Relaxed structures from a DFT study of these cases:
- the reaction MoCl5 → MoCl4* + Cl* on amorphous SiO2 with 4.1 OH per nm²
- the reaction O-H* + MoCl5 → O-MoCl4* + HCl on amorphous SiO2 with 4.1 OH per nm²
- MoCl5 adsorbed on amorphous SiO2 with 4.1 OH per nm²

They can include metastable forms and reference structures, such as a clean host or a free molecule. Learned potentials proposed many of the starting structures, and made any amorphous part.

A slab (Cl5H12MoO60Si29, net moment 1 μB), relaxed in r2SCAN+rVV10 with the first 34 atoms held:
107
Lattice="12.0481 0 0 -0.1842 12.0409 0 0 0 30" pbc="T T F"
H 6.495 8.504 6
H 1.397 2.37 6.221
H 5.891 4.253 6.189
H 11.44 11.547 6.236
O 0.269 11.59 6.618
O 0.771 2.226 6.933
O 8.161 3.645 7.092
H 10.634 4.226 7.212
Si 6.606 3.958 7.436
Si 6.571 8.685 7.449
Si 0.771 0.764 7.654
O 7.192 10.182 7.744
H 2.94 4.14 7.884
Si 9.444 3.98 8.027
O 5.941 2.668 8.148
O 7.549 7.546 8.092
O 5.076 8.57 8.086
O 2.237 0.405 8.21
O 6.488 5.182 8.481
O 9.145 0.083 8.704
O 11.695 0.874 8.784
O 9.067 5.368 8.81
O 3.884 10.753 8.875
O 9.703 2.679 8.951
Si 7.654 6.183 8.968
Si 7.948 10.878 9.001
Si 3.326 0.06 9.347
Si 10.2 1.178 9.301
Si 4.285 9.267 9.312
O 8.806 9.659 9.647
O 2.968 8.441 9.835
O 6.863 11.426 10.101
O 5.329 9.28 10.562
O 2.308 11.819 10.685
Si 2.958 4.283 9.345
O 2.999 5.879 9.489
Si 5.333 2.52 9.635
O 4.474 1.153 9.659
O 4.322 3.713 9.998
O 1.734 3.578 10.169
O 7.371 6.426 10.548
O 6.583 2.67 10.643
Si 2.884 7.022 10.599
O 10.301 1.08 10.91
Si 9.297 9.504 11.186
O 1.49 6.74 11.374
O 10.868 9.832 11.37
O 4.186 7.055 11.58
O 11.71 3.164 11.72
Si 1.282 3.251 11.702
O 9.033 8.02 11.731
Si 7.201 11.551 11.703
O 9.021 3.22 11.802
Si 7.533 2.556 11.93
Si 5.014 8.422 11.922
Si 10.367 2.301 11.975
Si 7.707 7.118 11.966
O 8.421 10.557 12.038
O 7.86 0.988 12.111
Si 2.028 0.24 12.158
O 1.946 1.861 12.23
O 0.361 11.684 12.418
O 6.472 8.046 12.472
Si 11.762 10.234 12.648
O 1.752 4.474 12.675
Si 1.305 6.031 12.828
O 6.006 11.264 12.759
O 0.831 9.111 12.94
O 4.088 9.283 12.912
O 6.775 3.09 13.245
O 7.999 6.125 13.204
O 2.832 11.629 13.259
O 11.845 6.091 13.43
O 10.419 1.671 13.469
O 2.19 6.987 13.823
Si 3.506 10.342 13.987
Si 1.468 8.384 14.273
Cl 10.532 10.324 14.288
Si 6.067 11.495 14.386
Si 8.317 6.642 14.726
O 6.34 0.998 14.81
Si 6.906 2.51 14.762
O 9.844 7.171 14.765
Si 11.363 6.668 14.9
O 2.462 9.487 14.901
O 7.336 10.64 14.93
O 4.679 10.887 14.943
Si 9.997 1.99 14.983
H 7.372 8.706 14.976
O 8.495 2.473 15.131
O 7.32 7.781 15.261
O 0.265 7.949 15.253
O 11.009 3.067 15.661
O 8.121 5.327 15.674
O 6.082 3.388 15.816
H 7.712 10.81 15.806
O 10.149 0.63 15.908
H 11.871 2.678 15.896
H 11.263 4.692 15.949
H 6.466 4.267 15.951
O 11.538 5.616 16.097
Cl 1 0.798 16.264
H 8.602 5.334 16.506
Mo 10.946 11.712 17.102
Cl 0.19 9.937 17.502
Cl 9.024 10.514 17.687
Cl 11.147 0.828 19
